Relaxed structures: I41md TaAs(101) on P-3m1 Li2CeN2(10-11)

1 cell of TaAs(101) on 1 of Li2CeN2(10-11), with [010] along [1-210]; the film is strained by +3.8% and +2.7% in the plane and −1.9% along its normal. The learned potential PET-MAD placed the film on the substrate, for up to three pairs of terminations. DFT then relaxed up to 6 Å on each side of the interface, with the rest of the substrate held and the rest of the film rigid, and the same atoms of each slab alone.

The interface (8 As, 9 Ce, 18 Li, 18 N and 8 Ta atoms), relaxed in r2SCAN+rVV10:
61
Lattice="3.5693 0 0 -1.7847 6.2468 0 0 0 50.4" pbc="T T F"
Li 1.78 3.63 7.065
N -0.001 4.996 7.582
Ce 0.008 0.225 7.705
N 1.782 1.849 8.048
Li -0.003 3.189 8.502
Li 0.003 5.163 9.69
N 0.004 0.213 10.08
Ce 1.786 1.797 10.374
N -0.003 3.395 10.673
Li 1.786 4.699 11.084
Li 0 0.434 12.298
N 1.785 1.733 12.743
Ce 0 3.316 13.028
N 1.785 4.899 13.312
Li 0 6.199 13.758
Li 1.785 1.963 14.984
N 0 3.263 15.429
Ce 1.785 4.846 15.714
N 1.785 0.182 15.998
Li 0 1.481 16.444
Li 0 3.493 17.67
N 1.785 4.792 18.116
Ce 1.785 0.129 18.4
N 0 1.711 18.684
Li 1.785 3.011 19.13
Li 1.785 5.022 20.356
N 1.785 0.075 20.802
Ce 0 1.658 21.086
N 1.785 3.241 21.37
Li 0 4.54 21.816
Li 1.785 0.305 23.042
N 0 1.605 23.488
Ce 1.785 3.188 23.772
N 0 4.77 24.057
Li 1.785 6.07 24.502
Li -0.001 1.841 25.802
N 1.784 3.099 26.178
Ce -0.001 4.746 26.432
N -0.001 0.079 26.911
Li 1.784 1.279 27.275
Li 1.784 3.343 28.256
N -0.001 4.55 28.656
Ce 1.784 6.024 29.289
Li 0 2.686 29.477
N 1.784 1.593 29.592
As 0 4.063 31.428
Ta 1.785 2.015 31.558
Ta 1.786 5.49 32.633
As 0 1.693 33.568
As 0.001 5.048 34.505
Ta 1.785 3.13 34.948
Ta 0.002 0.252 35.792
As -0.001 2.668 36.834
As 0.001 6.047 37.685
Ta 1.786 4.133 38.134
Ta 0.003 1.21 39.039
As -0.001 3.677 39.977
As 1.788 0.75 41.015
Ta 1.786 4.991 41.463
Ta 0.005 2.408 42.079
As -0.009 4.521 43.372

The slab of P-3m1 Li2CeN2(10-11) alone (9 Ce, 18 Li and 18 N atoms), relaxed in r2SCAN+rVV10:
45
Lattice="3.5693 0 0 -1.7847 6.2468 0 0 0 35.84" pbc="T T F"
Li 1.78 3.63 6.576
N -0.001 4.996 7.092
Ce 0.008 0.225 7.216
N 1.782 1.849 7.559
Li -0.003 3.189 8.012
Li 0.003 5.163 9.201
N 0.004 0.213 9.591
Ce 1.786 1.797 9.885
N -0.003 3.395 10.184
Li 1.786 4.699 10.594
Li 0 0.434 11.808
N 1.785 1.733 12.254
Ce 0 3.316 12.538
N 1.785 4.899 12.823
Li 0 6.199 13.268
Li 1.785 1.963 14.494
N 0 3.263 14.94
Ce 1.785 4.846 15.224
N 1.785 0.182 15.509
Li 0 1.481 15.954
Li 0 3.493 17.18
N 1.785 4.792 17.626
Ce 1.785 0.129 17.91
N 0 1.711 18.195
Li 1.785 3.011 18.641
Li 1.785 5.022 19.867
N 1.785 0.075 20.312
Ce 0 1.658 20.597
N 1.785 3.241 20.881
Li 0 4.54 21.327
Li 1.785 0.305 22.553
N 0 1.605 22.998
Ce 1.785 3.188 23.283
N 0 4.77 23.567
Li 1.785 6.07 24.013
Li 0 1.829 25.252
N 1.785 3.126 25.668
Ce 0 4.709 25.967
N 0 0.058 26.313
Li 1.784 1.33 26.692
Li 1.785 3.33 27.848
N 0 4.644 28.3
Ce 0 0.014 28.637
N 1.784 1.497 28.785
Li 0 2.838 29.277

The strained slab of I41md TaAs(101) alone (8 As and 8 Ta atoms), relaxed in r2SCAN+rVV10:
16
Lattice="3.5693 0 0 -1.7847 6.2468 0 0 0 25.6" pbc="T T F"
As 0.002 4.338 6.564
Ta 1.786 2.742 7.583
Ta 1.784 5.357 8.241
As 0.001 1.662 9.147
As 0 5.079 10.116
Ta 1.783 3.159 10.511
Ta 0 0.291 11.397
As -0.002 2.703 12.43
As 0 6.082 13.282
Ta 1.785 4.168 13.73
Ta 0.001 1.245 14.636
As -0.002 3.712 15.573
As 1.787 0.784 16.612
Ta 1.785 5.025 17.059
Ta 0.004 2.443 17.675
As -0.01 4.556 18.968

The interface (8 As, 9 Ce, 18 Li, 18 N and 8 Ta atoms), relaxed in r2SCAN+rVV10:
61
Lattice="3.5693 0 0 -1.7847 6.2468 0 0 0 50.4" pbc="T T F"
Li 1.78 3.63 7.355
N -0.001 4.996 7.871
Ce 0.008 0.225 7.994
N 1.782 1.849 8.337
Li -0.003 3.189 8.791
Li 0.003 5.163 9.979
N 0.004 0.213 10.369
Ce 1.786 1.797 10.664
N -0.003 3.395 10.963
Li 1.786 4.699 11.373
Li 0 0.434 12.587
N 1.785 1.733 13.033
Ce 0 3.316 13.317
N 1.785 4.899 13.601
Li 0 6.199 14.047
Li 1.785 1.963 15.273
N 0 3.263 15.719
Ce 1.785 4.846 16.003
N 1.785 0.182 16.288
Li 0 1.481 16.733
Li 0 3.493 17.959
N 1.785 4.792 18.405
Ce 1.785 0.129 18.689
N 0 1.711 18.974
Li 1.785 3.011 19.419
Li 1.785 5.022 20.645
N 1.785 0.075 21.091
Ce 0 1.658 21.375
N 1.785 3.241 21.66
Li 0 4.54 22.105
Li 1.785 0.305 23.331
N 0 1.605 23.777
Ce 1.785 3.188 24.061
N 0 4.77 24.346
Li 1.785 6.07 24.792
Li 0 1.839 26.079
N 1.785 3.111 26.461
Ce 0 4.742 26.736
N 0 0.062 27.155
Li 1.785 1.301 27.549
Li 1.784 3.341 28.578
N 0 4.651 29.004
Ce 1.785 6.099 29.536
N 1.785 1.594 29.622
Li -0.001 2.977 30.096
As 1.783 1.498 31.536
As 1.783 4.606 32.172
Ta -0.002 2.83 32.958
Ta -0.001 5.989 33.535
As 1.783 2.119 34.71
As 1.783 5.504 35.456
Ta -0.002 3.603 35.991
Ta 1.784 0.655 36.835
As 1.781 3.101 37.879
As -0.001 0.311 38.737
Ta -0.001 4.615 39.122
Ta 1.784 1.663 40.148
As 1.784 4.174 40.898
As -0.003 1.213 42.186
Ta -0.001 5.321 42.397
Ta 1.778 3.129 43.063

The strained slab of I41md TaAs(101) alone (8 As and 8 Ta atoms), relaxed in r2SCAN+rVV10:
16
Lattice="3.5693 0 0 -1.7847 6.2468 0 0 0 25.6" pbc="T T F"
As 1.778 1.27 7.046
As 1.782 4.609 7.739
Ta -0.003 2.753 8.351
Ta -0.002 6.012 9.065
As 1.782 2.204 10.21
As 1.783 5.582 11.024
Ta -0.003 3.673 11.536
Ta 1.783 0.751 12.38
As 1.78 3.197 13.424
As -0.002 0.407 14.283
Ta -0.001 4.712 14.667
Ta 1.783 1.76 15.693
As 1.783 4.27 16.443
As -0.004 1.31 17.732
Ta -0.002 5.417 17.942
Ta 1.777 3.225 18.608
